Relaxed surfaces of ZrCaN2 (R-3m)

Miller indices refer to the conventional cell with roughly a = 3.3 Å, c = 16.6 Å. A slab's termination, or an adsorbate's site, needn't be the most stable one. Unless it was free, the lattice is the bulk crystal's, which may come from another functional.

A (10-14) slab (7 Ca, 14 N and 7 Zr atoms), relaxed in r2SCAN:
28
Lattice="3.3104 0 0 0 6.7769 0 0 0 29.4456" pbc="T T F"
Ca 1.655 1.758 7.514
N 0 3.672 7.62
Zr 1.655 5.106 7.779
N 0 6.698 7.783
N 1.655 5.229 9.868
Zr 0 0.06 9.956
Ca 0 3.365 10.001
N 1.655 1.528 10.091
N 0 0.089 12.249
Ca 1.655 5.012 12.344
Zr 1.655 1.612 12.371
N 0 3.15 12.473
N 1.655 1.701 14.611
Zr 0 3.234 14.723
Ca 0 6.623 14.723
N 1.655 4.767 14.835
N 0 3.319 16.973
Ca 1.655 1.457 17.102
Zr 1.655 4.856 17.075
N 0 6.38 17.196
Ca 0 3.103 19.445
N 1.655 4.941 19.355
Zr 0 6.408 19.49
N 1.655 1.239 19.578
Zr 1.655 1.362 21.667
N 0 6.548 21.663
N 0 2.797 21.826
Ca 1.655 4.71 21.931
